Relaxed surfaces of Co7Ni2 (P-31m)

Miller indices refer to the conventional cell with roughly a = 4.3 Å, c = 6.1 Å. A slab's termination, or an adsorbate's site, needn't be the most stable one. Unless it was free, the lattice is the bulk crystal's, which may come from another functional.

A (11-22) slab (42 Co and 12 Ni atoms, net moment 88.3 μB), relaxed in r2SCAN:
54
Lattice="7.4141 0 0 0 7.4216 0 0 0 22.7731" pbc="T T F"
Co 2.474 2.474 7.049
Co 4.941 2.474 7.049
Co 2.471 4.96 7.025
Co 4.944 4.96 7.025
Ni 2.47 0.007 7.055
Ni 4.944 0.007 7.055
Co 0 2.474 7.058
Co 0 4.932 7.051
Co 0 7.4 7.057
Ni 1.239 1.238 8.745
Ni 6.175 1.238 8.745
Co 1.24 3.715 8.743
Co 3.707 3.72 8.741
Co 6.174 3.715 8.743
Co 3.707 6.192 8.736
Co 3.707 1.234 8.758
Co 1.246 6.18 8.754
Co 6.168 6.18 8.754
Co 0 2.463 10.52
Ni 2.468 2.471 10.515
Ni 4.947 2.471 10.515
Co 0 4.945 10.503
Co 2.469 4.946 10.501
Co 4.945 4.946 10.501
Co 0 7.413 10.506
Co 2.471 7.412 10.528
Co 4.943 7.412 10.528
Co 1.236 6.181 12.246
Co 6.178 6.181 12.246
Co 1.238 1.226 12.272
Co 3.707 1.227 12.27
Co 6.176 1.226 12.272
Ni 1.239 3.701 12.259
Co 3.707 3.709 12.253
Ni 6.175 3.701 12.259
Co 3.707 6.181 12.267
Co 0 2.452 14.032
Co 2.467 2.457 14.03
Co 4.947 2.457 14.03
Co 0 4.938 14.015
Ni 2.468 4.935 14.028
Ni 4.946 4.935 14.028
Co 0 7.402 14.037
Co 2.461 7.414 14.019
Co 4.953 7.414 14.019
Co 1.236 1.212 15.748
Co 3.707 1.24 15.722
Co 6.178 1.212 15.748
Co 1.233 3.699 15.725
Co 3.707 3.698 15.715
Co 6.181 3.699 15.725
Ni 1.237 6.165 15.718
Co 3.707 6.193 15.716
Ni 6.177 6.165 15.718

A (3-1-21) slab (56 Co and 16 Ni atoms, net moment 115.7 μB), relaxed in r2SCAN:
72
Lattice="7.4216 0 0 1.2495 9.4955 0 0 0 24.4965" pbc="T T F"
Ni 4.949 2.188 7.121
Co 2.474 2.194 7.17
Co 7.424 2.188 7.163
Co 1.234 0.139 7.545
Co 3.716 0.141 7.546
Co 6.166 0.138 7.562
Co 3.695 7.543 7.965
Co 6.19 7.547 7.991
Ni 1.237 7.555 7.954
Ni 2.467 5.481 8.38
Co 4.943 5.48 8.426
Co 7.44 5.486 8.425
Co 1.225 3.422 8.795
Co 3.715 3.411 8.817
Co 6.178 3.415 8.795
Co 2.466 1.284 9.294
Ni 4.942 1.304 9.297
Co 7.415 1.288 9.29
Co 2.491 8.684 9.733
Co 4.949 8.679 9.73
Ni 7.44 8.678 9.756
Co 1.246 6.589 10.186
Co 3.726 6.594 10.176
Co 6.18 6.593 10.192
Ni 2.483 4.508 10.654
Co 4.965 4.514 10.664
Co 7.423 4.509 10.663
Co 1.243 2.432 11.1
Ni 3.716 2.425 11.111
Co 6.201 2.433 11.1
Co 2.475 0.335 11.573
Co 4.962 0.332 11.576
Co 7.438 0.334 11.582
Co 2.495 7.732 12.03
Co 4.96 7.727 12.027
Ni 7.439 7.725 12.024
Ni 1.247 5.639 12.472
Co 3.726 5.638 12.469
Co 6.191 5.632 12.466
Co 2.475 3.537 12.921
Co 4.961 3.534 12.923
Co 7.42 3.536 12.915
Co 1.236 1.436 13.396
Ni 3.72 1.444 13.386
Co 6.194 1.437 13.396
Co 1.263 8.856 13.833
Co 3.721 8.85 13.833
Ni 6.203 8.857 13.843
Co 2.506 6.772 14.304
Co 4.96 6.771 14.321
Co 7.441 6.776 14.311
Ni 1.247 4.687 14.741
Co 3.737 4.686 14.766
Co 6.196 4.681 14.763
Ni 2.494 2.565 15.199
Co 4.971 2.585 15.203
Co 7.443 2.581 15.207
Co 6.211 0.447 15.702
Co 1.258 0.455 15.702
Co 3.722 0.458 15.679
Co 1.247 7.879 16.072
Co 3.743 7.885 16.07
Ni 6.219 7.883 16.117
Co 2.496 5.818 16.506
Co 4.992 5.822 16.531
Ni 7.449 5.81 16.542
Co 1.271 3.731 16.935
Co 3.721 3.728 16.951
Co 6.203 3.73 16.952
Co 4.962 1.675 17.326
Co 7.434 1.681 17.333
Ni 2.488 1.681 17.375

A (3-1-22) slab (56 Co and 16 Ni atoms, net moment 115.6 μB), relaxed in r2SCAN:
72
Lattice="7.4216 0 0 -2.484 10.1921 0 0 0 23.7744" pbc="T T F"
Co 0.025 4.253 7.124
Ni 2.487 4.253 7.111
Co 4.948 4.264 7.128
Co -1.238 6.3 7.526
Co 1.244 6.289 7.536
Co 3.701 6.298 7.552
Co -0.016 8.396 7.905
Co 2.478 8.388 7.931
Ni 4.956 8.391 7.892
Ni 1.242 0.285 8.296
Co 3.715 0.286 8.319
Co 6.208 0.278 8.31
Co -0.01 2.387 8.651
Co 2.455 2.396 8.669
Co 4.951 2.392 8.652
Co 1.228 4.488 9.149
Co 6.187 4.486 9.139
Ni 3.703 4.473 9.159
Co 0.005 6.588 9.573
Co 2.465 6.595 9.59
Ni 4.945 6.608 9.588
Co -1.236 8.691 9.959
Co 1.239 8.689 9.953
Co 3.695 8.698 9.958
Co -0.009 0.597 10.377
Ni 2.467 0.597 10.375
Co 4.938 0.594 10.365
Co 1.221 2.686 10.822
Ni 3.704 2.69 10.817
Co 6.173 2.68 10.803
Co -0.006 4.79 11.266
Co 2.462 4.787 11.28
Co 4.937 4.796 11.273
Ni -1.247 6.902 11.695
Co 1.224 6.894 11.697
Co 3.698 6.902 11.71
Ni -0.017 8.991 12.08
Co 2.459 8.992 12.065
Co 4.932 8.999 12.078
Co 1.225 0.912 12.509
Co 3.703 0.906 12.501
Co 6.179 0.914 12.495
Co -0.002 3.016 12.953
Co 2.468 3.021 12.971
Ni 4.937 3.012 12.957
Co 1.228 5.104 13.397
Co 3.703 5.107 13.409
Ni 6.174 5.104 13.399
Co -0.029 7.202 13.816
Co 2.462 7.195 13.817
Co 4.918 7.204 13.821
Co -1.269 9.305 14.202
Ni 1.212 9.285 14.187
Co 3.691 9.298 14.185
Co -0.008 1.214 14.626
Co 2.454 1.215 14.635
Ni 4.938 1.228 14.616
Co 1.23 3.314 15.123
Co 3.69 3.309 15.123
Co 6.186 3.305 15.105
Ni -0.023 5.416 15.478
Co 2.433 5.423 15.465
Co 4.926 5.416 15.455
Co 3.679 7.506 15.844
Co -1.249 7.498 15.869
Ni 1.201 7.503 15.882
Co -0.027 9.594 16.249
Co 2.456 9.595 16.222
Co 4.913 9.605 16.238
Co 3.692 1.437 16.646
Co 1.194 1.449 16.65
Ni 6.154 1.448 16.663

A (2-1-13) slab (49 Co and 14 Ni atoms, net moment 101.7 μB), relaxed in r2SCAN:
63
Lattice="7.4141 0 0 3.707 8.8309 0 0 0 23.8085" pbc="T T F"
Co 7.414 0.34 7.15
Co 2.49 0.331 7.161
Co 4.924 0.331 7.161
Ni 6.183 5.703 7.573
Ni 8.646 5.703 7.573
Co 3.707 5.762 7.649
Co 1.242 2.246 8.018
Co 6.172 2.246 8.018
Co 3.707 2.275 8.032
Co 7.414 7.552 8.435
Co 4.946 7.603 8.452
Co 9.882 7.603 8.452
Ni 2.474 4.143 8.928
Ni 4.94 4.143 8.928
Co 7.414 4.146 8.928
Co 2.462 0.709 9.441
Co 4.952 0.709 9.441
Co 7.414 0.745 9.443
Co 3.707 6.058 9.966
Co 6.18 6.051 9.953
Co 8.648 6.051 9.953
Ni 1.242 2.618 10.44
Co 3.707 2.605 10.431
Ni 6.172 2.618 10.44
Co 4.944 7.964 10.908
Co 7.414 7.964 10.894
Co 9.885 7.964 10.908
Co 2.468 4.512 11.418
Co 4.946 4.512 11.418
Co 7.414 4.509 11.414
Ni 2.472 1.05 11.904
Ni 4.942 1.05 11.904
Co 7.414 1.05 11.904
Co 3.707 6.423 12.395
Co 6.175 6.419 12.39
Co 8.653 6.419 12.39
Co 3.707 2.968 12.914
Co 6.178 2.967 12.9
Co 8.651 2.967 12.9
Ni 4.949 8.313 13.368
Co 7.414 8.326 13.378
Ni 9.879 8.313 13.368
Co 7.414 4.873 13.843
Co 2.473 4.88 13.856
Co 4.941 4.88 13.856
Co 2.462 1.391 14.367
Co 4.952 1.391 14.367
Co 7.414 1.355 14.365
Co 3.707 6.785 14.88
Ni 6.181 6.788 14.88
Ni 8.647 6.788 14.88
Co 6.175 3.328 15.356
Co 8.653 3.328 15.356
Co 3.707 3.379 15.374
Co 4.949 8.685 15.79
Co 7.414 8.656 15.776
Co 9.879 8.685 15.79
Ni 2.476 5.228 16.235
Ni 4.938 5.228 16.235
Co 7.414 5.17 16.159
Co 2.49 1.769 16.648
Co 4.924 1.769 16.648
Co 7.414 1.76 16.659

A (0001) slab (14 Co and 4 Ni atoms, net moment 28.5 μB), relaxed in r2SCAN:
18
Lattice="4.2805 0 0 -2.1403 3.707 0 0 0 24.1385" pbc="T T F"
Co 2.842 0 7.06
Co 0.719 1.246 7.06
Co -1.421 2.461 7.06
Co 0 0 8.991
Ni 2.14 1.236 9.041
Ni 0 2.471 9.041
Co 1.428 0 11.076
Co -0.714 1.237 11.076
Co 1.426 2.47 11.076
Co 2.852 0 13.062
Co 0.714 1.237 13.062
Co -1.426 2.47 13.062
Co 0 0 15.148
Ni 2.14 1.236 15.098
Ni 0 2.471 15.098
Co 1.438 0 17.078
Co -0.719 1.246 17.078
Co 1.421 2.461 17.078

A (2-1-12) slab (42 Co and 12 Ni atoms, net moment 86.9 μB), relaxed in r2SCAN:
54
Lattice="7.4141 0 0 0 7.4216 0 0 0 23.9418" pbc="T T F"
Co 2.47 4.177 7.15
Co 4.944 4.177 7.15
Co 0 4.139 7.169
Ni 1.227 6.186 7.646
Ni 6.188 6.186 7.646
Co 3.707 6.182 7.691
Co 0 0.812 8.168
Co 2.465 0.802 8.235
Co 4.949 0.802 8.235
Co 1.252 2.829 8.725
Co 6.162 2.829 8.725
Co 3.707 2.871 8.707
Co 0 4.938 9.35
Ni 2.46 4.943 9.366
Ni 4.954 4.943 9.366
Co 1.23 7.034 9.92
Co 3.707 7.021 9.944
Co 6.184 7.034 9.92
Co 0 1.657 10.491
Co 2.473 1.651 10.509
Co 4.941 1.651 10.509
Ni 1.233 3.706 11.092
Co 3.707 3.703 11.086
Ni 6.181 3.706 11.092
Co 0 5.772 11.684
Co 2.467 5.777 11.697
Co 4.947 5.777 11.697
Co 1.24 0.426 12.244
Co 6.174 0.426 12.244
Co 3.707 0.431 12.258
Co 0 2.499 12.856
Ni 2.474 2.496 12.85
Ni 4.941 2.496 12.85
Co 1.234 4.551 13.433
Co 6.18 4.551 13.433
Co 3.707 4.545 13.45
Co 0 6.603 13.998
Co 2.477 6.59 14.022
Co 4.937 6.59 14.022
Ni 1.247 1.259 14.576
Co 3.707 1.264 14.592
Ni 6.167 1.259 14.576
Co 0 3.331 15.234
Co 2.455 3.373 15.217
Co 4.96 3.373 15.217
Co 1.242 5.4 15.707
Co 6.172 5.4 15.707
Co 3.707 5.39 15.773
Co 0 0.02 16.251
Ni 2.48 0.016 16.296
Ni 4.934 0.016 16.296
Co 1.237 2.025 16.792
Co 6.177 2.025 16.792
Co 3.707 2.063 16.773

A (10-11) slab (28 Co and 8 Ni atoms, net moment 58.2 μB), relaxed in r2SCAN:
36
Lattice="4.2805 0 0 2.1403 7.1063 0 0 0 25.6237" pbc="T T F"
Co 3.552 1.048 7.138
Co 2.861 3.445 7.142
Ni 2.146 5.806 7.108
Co 1.417 0.428 8.023
Co 5.007 2.794 8.022
Co 4.287 5.191 8.047
Co 2.838 2.149 9.126
Ni 2.123 4.521 9.126
Co 5.692 6.883 9.129
Co 0.706 1.509 10.153
Ni 4.281 3.879 10.169
Co 3.557 6.261 10.179
Co 2.852 0.862 11.235
Co 2.139 3.236 11.234
Co 5.704 5.609 11.243
Co 0.719 0.226 12.277
Ni 4.282 2.594 12.281
Co 3.571 4.968 12.289
Ni 2.139 1.95 13.343
Co 1.421 4.318 13.347
Co 4.99 6.682 13.334
Co 4.282 1.308 14.39
Co 3.569 3.681 14.389
Co 2.857 6.041 14.381
Co 5.004 5.39 15.445
Ni 2.14 0.664 15.455
Co 1.434 3.035 15.47
Ni 0.018 0.023 16.498
Co 3.582 2.394 16.497
Co 2.869 4.767 16.494
Co 1.414 1.75 17.602
Co 5.003 4.116 17.601
Co 4.274 6.459 17.577
Co 3.56 1.099 18.482
Co 2.869 3.495 18.485
Ni 2.134 5.844 18.516

A (10-14) slab (56 Co and 16 Ni atoms, net moment 115.3 μB), relaxed in r2SCAN with the first 30 atoms held:
72
Lattice="4.2805 0 0 0 16.0197 0 0 0 26.6403" pbc="T T F"
Ni 2.14 3.438 11.219
Co 3.565 8.778 11.227
Co 0.71 14.116 11.213
Co 0 2.295 11.687
Co 1.425 7.64 11.692
Co 2.856 12.969 11.681
Co 0.715 11.831 12.147
Ni 2.14 1.151 12.154
Co 3.571 6.493 12.161
Ni 0 0.007 12.622
Co 1.425 5.347 12.629
Co 2.85 10.684 12.615
Co 3.565 4.209 13.095
Co 0.715 9.537 13.084
Co 2.14 14.883 13.09
Co 2.856 8.4 13.55
Co 1.431 3.062 13.564
Ni 0 13.739 13.557
Co 3.565 1.915 14.032
Co 0.71 7.253 14.018
Ni 2.14 12.595 14.025
Co 1.425 0.777 14.498
Co 2.856 6.106 14.487
Co 0 11.452 14.492
Co 0.715 4.968 14.953
Ni 2.14 10.308 14.96
Co 3.571 15.65 14.967
Co 2.85 3.822 15.421
Ni 0 9.164 15.428
Co 1.425 14.504 15.435
Ni 4.269 13.696 7.153
Co 3.543 1.818 7.642
Co 2.123 12.585 7.602
Co 1.378 0.778 8.024
Ni 4.275 11.426 7.982
Ni 2.134 10.285 8.447
Co 3.557 15.634 8.448
Co 1.453 14.505 8.846
Co 2.873 3.784 8.972
Co 4.271 9.167 8.961
Co 0.755 2.708 9.303
Ni 2.136 8.009 9.389
Co 3.559 13.335 9.369
Co 2.861 1.536 9.826
Ni 4.271 6.874 9.837
Co 1.42 12.19 9.813
Co 0.719 0.388 10.282
Co 2.134 5.742 10.287
Co 3.556 11.051 10.276
Ni 0.012 4.593 10.718
Co 1.424 9.911 10.736
Co 2.859 15.268 10.752
Co 0.683 2.656 15.937
Co 2.146 7.999 15.878
Co 3.562 13.384 15.908
Co 2.849 1.527 16.381
Ni 4.26 6.866 16.405
Co 1.437 12.24 16.365
Co 0.723 0.383 16.787
Co 3.548 11.073 16.842
Ni 2.115 5.739 16.854
Co 4.279 4.566 17.188
Co 2.856 15.273 17.229
Co 1.415 9.951 17.286
Ni 2.133 3.462 17.64
Co 0.72 14.129 17.701
Co 3.551 8.79 17.804
Co 1.436 7.711 18.111
Co 2.877 12.995 18.168
Co 0.733 11.859 18.604
Co 2.907 10.694 19.08
Co 0.763 9.659 19.475

A (11-20) slab (35 Co and 10 Ni atoms, net moment 72.3 μB), relaxed in r2SCAN with the first 15 atoms held:
45
Lattice="6.0628 0 0 0 7.4141 0 0 0 24.0117" pbc="T T F"
Ni 0 1.236 10.581
Co 0 3.707 10.581
Ni 0 6.178 10.581
Co 4.035 0 11.291
Co 4.035 2.468 11.296
Co 4.035 4.946 11.296
Co 2.028 1.239 12.006
Co 2.028 3.707 12.012
Co 2.028 6.175 12.006
Co 0 0 12.721
Ni 0 2.471 12.721
Ni 0 4.943 12.721
Co 4.035 1.239 13.436
Co 4.035 3.707 13.431
Co 4.035 6.175 13.436
Co 3.991 0 7.132
Co 4.002 2.468 7.126
Co 4.002 4.946 7.126
Co 2.024 1.242 7.81
Co 2.013 3.707 7.804
Co 2.024 6.172 7.81
Co 6.06 0 8.42
Ni 0.003 2.471 8.404
Ni 0.003 4.943 8.404
Co 4.052 1.24 9.157
Co 4.057 3.707 9.153
Co 4.052 6.174 9.157
Co 2.034 0 9.886
Co 2.031 2.469 9.878
Co 2.031 4.945 9.878
Co 2.028 0 14.136
Co 2.035 2.472 14.139
Co 2.035 4.942 14.139
Ni 6.047 1.24 14.844
Ni 6.047 6.174 14.844
Co 6.049 3.707 14.857
Co 4.052 0 15.638
Co 4.051 2.465 15.606
Co 4.051 4.949 15.606
Co 2.001 1.25 16.201
Co 1.984 3.707 16.225
Co 2.001 6.164 16.201
Co 0.056 0 16.874
Ni 0.033 2.473 16.914
Ni 0.033 4.941 16.914

A (10-14) slab (56 Co and 16 Ni atoms, net moment 115.3 μB), relaxed in r2SCAN with the first 36 atoms held:
72
Lattice="4.2805 0 0 0 16.0197 0 0 0 27.5756" pbc="T T F"
Co 0.715 0.38 11.214
Co 2.14 5.726 11.219
Co 3.565 11.071 11.224
Ni 0 4.582 11.687
Co 1.431 9.925 11.693
Co 2.856 15.262 11.679
Co 0.71 14.116 12.148
Ni 2.14 3.438 12.154
Co 3.565 8.778 12.162
Co 0 2.295 12.622
Co 1.425 7.64 12.627
Co 2.856 12.969 12.617
Ni 2.14 1.151 13.09
Co 3.571 6.493 13.096
Co 0.715 11.831 13.082
Ni 0 0.007 13.557
Co 1.425 5.347 13.565
Co 2.85 10.684 13.551
Co 3.565 4.209 14.03
Co 0.715 9.537 14.02
Co 2.14 14.883 14.025
Co 1.431 3.062 14.499
Co 2.856 8.4 14.485
Ni 0 13.739 14.492
Co 3.565 1.915 14.968
Co 0.71 7.253 14.954
Ni 2.14 12.595 14.96
Co 1.425 0.777 15.433
Co 2.856 6.106 15.423
Co 0 11.452 15.428
Co 0.715 4.968 15.888
Ni 2.14 10.308 15.895
Co 3.571 15.65 15.902
Co 2.85 3.822 16.357
Ni 0 9.164 16.363
Co 1.425 14.504 16.371
Co 0.046 15.915 7.191
Ni 2.153 14.843 7.563
Ni 0.002 13.687 7.997
Co 3.575 1.831 8.55
Co 2.148 12.574 8.494
Co 1.448 0.789 8.875
Ni 0.005 11.423 8.922
Ni 2.146 10.289 9.392
Co 3.578 15.615 9.361
Co 1.434 14.486 9.819
Co 2.899 3.776 9.896
Co 0.002 9.172 9.91
Co 0.756 2.719 10.258
Ni 2.138 8.008 10.333
Co 3.567 13.321 10.284
Co 1.428 12.19 10.741
Co 2.849 1.533 10.772
Ni 4.274 6.867 10.779
Co 0.714 2.683 16.776
Co 2.15 7.991 16.805
Co 3.562 13.388 16.842
Co 2.857 1.527 17.229
Ni 4.272 6.857 17.294
Co 1.436 12.241 17.299
Co 0.726 0.387 17.695
Ni 2.099 5.739 17.666
Co 3.546 11.075 17.772
Co 1.414 9.942 18.22
Co 2.856 15.277 18.164
Co 0.722 14.129 18.637
Co 3.538 8.776 18.733
Co 1.426 7.704 19.011
Co 2.881 12.999 19.101
Co 0.739 11.856 19.537
Co 2.917 10.691 20.012
Co 0.767 9.646 20.4

A (21-30) slab (56 Co and 16 Ni atoms, net moment 116 μB), relaxed in r2SCAN:
72
Lattice="6.0628 0 0 0 11.3252 0 0 0 24.7645" pbc="T T F"
Ni 0 6.388 7.138
Co 2.009 2.671 7.173
Co 3.982 10.199 7.158
Co 2.033 0.251 7.582
Co 6.062 4.043 7.593
Co 4.122 7.775 7.568
Ni 0.001 1.605 7.961
Co 4.034 5.385 8.023
Co 2.037 9.152 8.027
Co 4.044 2.939 8.398
Co 2.02 6.728 8.394
Ni 0.015 10.511 8.379
Co 4.061 0.56 8.816
Co 2.017 4.355 8.824
Co 0.028 8.103 8.866
Co 4.072 9.452 9.347
Co 2.019 1.898 9.355
Ni 0.001 5.675 9.369
Ni 6.061 3.223 9.833
Co 4.032 7.023 9.815
Co 2.04 10.789 9.821
Co 6.059 0.797 10.267
Co 4.03 4.578 10.273
Co 2.042 8.362 10.304
Co 4.031 2.159 10.739
Co 2.029 5.944 10.736
Ni 0.012 9.711 10.749
Co 2.023 3.507 11.209
Ni 6.06 7.289 11.218
Co 4.035 11.058 11.218
Co 2.023 1.081 11.693
Co 6.053 4.849 11.682
Co 4.042 8.633 11.689
Ni 6.06 2.421 12.146
Co 4.034 6.204 12.142
Co 2.036 9.983 12.158
Ni 0.002 0.006 12.618
Co 4.027 3.769 12.606
Co 2.028 7.548 12.622
Co 4.04 1.346 13.071
Co 2.021 5.119 13.075
Co 0.01 8.903 13.082
Co 2.028 2.694 13.547
Ni 0.003 6.463 13.546
Co 4.04 10.245 13.556
Co 2.032 0.268 14.026
Ni 6.05 4.041 14.016
Co 4.034 7.808 14.028
Co 0.004 1.629 14.498
Co 4.021 5.39 14.461
Co 2.033 9.174 14.492
Co 4.023 2.963 14.943
Co 2.031 6.729 14.949
Ni 0.002 10.529 14.931
Co 4.044 0.529 15.409
Co 1.991 4.3 15.418
Ni -0.001 8.077 15.396
Co 2.002 1.867 15.949
Co 6.035 5.649 15.898
Co 4.046 9.397 15.94
Ni 6.048 3.241 16.386
Co 4.043 7.024 16.37
Co 2.019 10.813 16.366
Co 4.025 4.6 16.738
Co 2.028 8.367 16.742
Ni 6.061 0.822 16.803
Co 4.03 2.176 17.182
Co 1.941 5.977 17.197
Co 0.001 9.709 17.172
Co 2.081 3.553 17.607
Ni 0 7.364 17.626
Co 4.054 11.082 17.591

A (11-20) slab (35 Co and 10 Ni atoms, net moment 72.6 μB), relaxed in r2SCAN:
45
Lattice="6.0628 0 0 0 7.4141 0 0 0 24.0117" pbc="T T F"
Co 1.963 0 7.145
Co 2.008 2.473 7.151
Co 2.008 4.941 7.151
Ni 6.053 1.235 7.77
Co 0.008 3.707 7.824
Ni 6.053 6.179 7.77
Co 4.04 0 8.371
Co 4.039 2.466 8.396
Co 4.039 4.948 8.396
Co 2.038 1.238 9.169
Co 2.026 3.707 9.169
Co 2.038 6.176 9.169
Co 0.002 0 9.867
Ni 0.012 2.463 9.885
Ni 0.012 4.951 9.885
Co 4.047 3.707 10.547
Co 4.043 1.238 10.556
Co 4.043 6.176 10.556
Co 2.028 0 11.32
Co 2.036 2.468 11.311
Co 2.036 4.947 11.311
Ni 0 1.23 12.006
Co 0 3.707 12.006
Ni 0 6.184 12.006
Co 4.035 0 12.692
Co 4.027 2.468 12.7
Co 4.027 4.947 12.7
Co 2.02 1.238 13.456
Co 2.016 3.707 13.465
Co 2.02 6.176 13.456
Co 6.061 0 14.145
Ni 6.051 2.463 14.127
Ni 6.051 4.951 14.127
Co 4.025 1.238 14.843
Co 4.037 3.707 14.843
Co 4.025 6.176 14.843
Co 2.022 0 15.64
Co 2.024 2.466 15.616
Co 2.024 4.948 15.616
Ni 0.01 1.235 16.242
Co 6.055 3.707 16.188
Ni 0.01 6.179 16.242
Co 4.1 0 16.867
Co 4.055 2.473 16.861
Co 4.055 4.941 16.861

A (10-14) slab (56 Co and 16 Ni atoms, net moment 115.2 μB), relaxed in r2SCAN:
72
Lattice="4.2805 0 0 0 16.0197 0 0 0 24.7889" pbc="T T F"
Ni 4.275 6.832 7.144
Co 2.822 1.446 7.157
Co 1.423 12.17 7.171
Co 0.7 0.39 7.563
Co 2.121 5.723 7.597
Co 3.545 11.085 7.596
Ni 4.27 4.553 7.956
Co 1.42 9.931 8.016
Co 2.83 15.266 8.024
Ni 2.127 3.416 8.385
Co 3.566 8.785 8.409
Co 0.706 14.119 8.391
Co 0.003 2.305 8.834
Co 1.447 7.653 8.836
Co 2.891 12.988 8.863
Ni 2.131 1.17 9.372
Co 3.549 6.488 9.355
Co 0.743 11.858 9.363
Ni 4.277 0.012 9.842
Co 1.394 5.343 9.81
Co 2.869 10.695 9.828
Co 3.542 4.194 10.266
Co 0.726 9.545 10.283
Co 2.138 14.881 10.307
Co 2.866 8.41 10.739
Co 1.414 3.068 10.754
Ni 0.007 13.745 10.769
Co 3.571 1.916 11.238
Co 0.716 7.26 11.198
Ni 2.155 12.598 11.236
Co 1.433 0.771 11.708
Co 2.851 6.101 11.678
Co 0.007 11.455 11.711
Co 0.707 4.971 12.14
Ni 2.142 10.309 12.166
Co 3.577 15.656 12.177
Co 2.844 3.816 12.612
Ni 4.279 9.163 12.623
Co 1.433 14.501 12.649
Co 0.707 2.682 13.081
Co 2.133 8.017 13.078
Co 3.57 13.371 13.11
Co 2.85 1.537 13.551
Ni 4.266 6.874 13.553
Co 1.425 12.212 13.591
Co 0.726 0.385 14.035
Ni 2.133 5.727 14.02
Co 3.555 11.062 14.05
Co 0.002 4.591 14.482
Co 1.415 9.928 14.506
Co 2.879 15.278 14.523
Ni 2.144 3.44 14.947
Co 3.551 8.777 14.961
Co 0.746 14.129 14.978
Ni 0.009 2.282 15.417
Co 1.397 7.614 15.426
Co 2.872 12.984 15.434
Co 3.53 6.484 15.926
Co 2.137 1.148 15.955
Co 0.694 11.819 15.952
Ni 0.013 0.036 16.404
Co 1.434 5.353 16.398
Co 2.854 10.687 16.38
Co 3.591 4.206 16.765
Co 0.721 9.541 16.773
Ni 2.151 14.919 16.833
Co 1.44 3.062 17.226
Co 2.876 8.388 17.193
Co 0.02 13.749 17.192
Co 3.598 2.006 17.632
Co 0.718 7.302 17.617
Ni 2.145 12.64 17.645

A (10-13) slab (42 Co and 12 Ni atoms, net moment 87 μB), relaxed in r2SCAN with the first 24 atoms held:
54
Lattice="4.2805 0 0 2.1403 12.6664 0 0 0 25.2518" pbc="T T F"
Ni 2.14 3.987 10.559
Co 1.425 8.215 10.563
Co 4.996 12.431 10.551
Co 2.85 11.343 11.144
Co 4.281 2.902 11.15
Co 3.571 7.127 11.156
Ni 2.14 1.817 11.742
Co 1.425 6.04 11.749
Co 4.996 10.255 11.737
Ni 4.281 0.732 12.333
Co 3.565 4.96 12.338
Co 2.856 9.176 12.326
Co 1.431 3.873 12.931
Co 4.99 8.088 12.919
Co 4.281 12.314 12.925
Co 3.565 2.785 13.524
Co 2.856 7 13.512
Ni 2.14 11.229 13.516
Co 1.425 1.706 14.112
Co 4.996 5.921 14.1
Ni 4.281 10.144 14.108
Co 3.571 0.618 14.705
Co 2.85 4.833 14.693
Co 2.14 9.059 14.699
Ni 2.123 10.478 7.149
Co 3.539 1.983 7.185
Co 1.375 0.991 7.677
Co 4.257 9.431 7.719
Ni 2.129 8.317 8.231
Co 5.693 12.545 8.224
Co 2.879 4.083 8.288
Co 0.759 3.05 8.733
Co 3.587 11.471 8.746
Ni 4.266 7.235 8.801
Co 2.862 1.943 9.385
Co 2.127 6.164 9.38
Co 5.702 10.37 9.394
Ni 4.29 5.076 9.942
Co 0.717 0.855 9.963
Co 3.562 9.274 9.966
Co 0.687 3.742 15.325
Ni 4.257 7.97 15.332
Co 3.548 12.19 15.307
Co 2.862 2.678 15.897
Ni 2.111 6.903 15.904
Co 5.695 11.128 15.871
Co 0.742 1.594 16.434
Co 4.273 5.773 16.366
Co 3.544 10.033 16.52
Ni 2.125 4.729 16.938
Co 5.704 8.99 16.944
Co 2.877 0.512 16.97
Co 2.911 12.07 17.576
Co 5.049 11.08 18.076

A (10-13) slab (42 Co and 12 Ni atoms, net moment 87.6 μB), relaxed in r2SCAN:
54
Lattice="4.2805 0 0 2.1403 12.6664 0 0 0 24.0902" pbc="T T F"
Ni 2.137 3.982 7.152
Co 5.656 8.162 7.172
Co 4.948 12.362 7.183
Co 4.278 2.945 7.712
Co 3.509 7.142 7.663
Co 2.814 11.348 7.674
Ni 2.162 1.815 8.177
Co 1.409 6.034 8.202
Co 4.983 10.237 8.196
Ni 4.298 0.733 8.733
Co 2.875 9.173 8.721
Co 3.589 4.967 8.75
Co 1.419 3.876 9.409
Co 4.995 8.089 9.39
Co 4.273 12.34 9.405
Co 3.561 2.785 9.972
Co 2.866 6.992 9.971
Ni 2.14 11.231 9.975
Co 1.423 1.707 10.571
Co 5.007 5.922 10.563
Ni 4.279 10.139 10.561
Co 2.146 9.054 11.135
Co 3.581 0.622 11.158
Co 2.86 4.838 11.151
Ni 4.279 7.972 11.748
Co 0.713 3.755 11.768
Co 3.568 12.199 11.763
Co 2.852 2.664 12.327
Ni 2.142 6.891 12.342
Co 5.708 11.108 12.322
Co 0.7 1.574 12.932
Co 3.561 10.025 12.939
Co 4.275 5.809 12.956
Co 2.857 0.489 13.519
Ni 2.142 4.724 13.529
Co 5.694 8.941 13.527
Ni 4.28 3.632 14.115
Co 3.555 7.871 14.119
Co 2.86 12.078 14.118
Co 2.148 2.522 14.685
Co 1.426 6.774 14.7
Co 5.002 10.987 14.682
Co 2.831 9.896 15.34
Ni 4.263 1.464 15.358
Co 3.546 5.69 15.369
Ni 2.118 0.382 15.913
Co 1.438 4.626 15.894
Co 5.012 8.829 15.888
Co 3.606 3.515 16.416
Co 2.912 7.721 16.427
Co 2.143 11.917 16.378
Co 1.472 2.501 16.907
Co 5.045 6.7 16.918
Ni 4.284 10.881 16.938
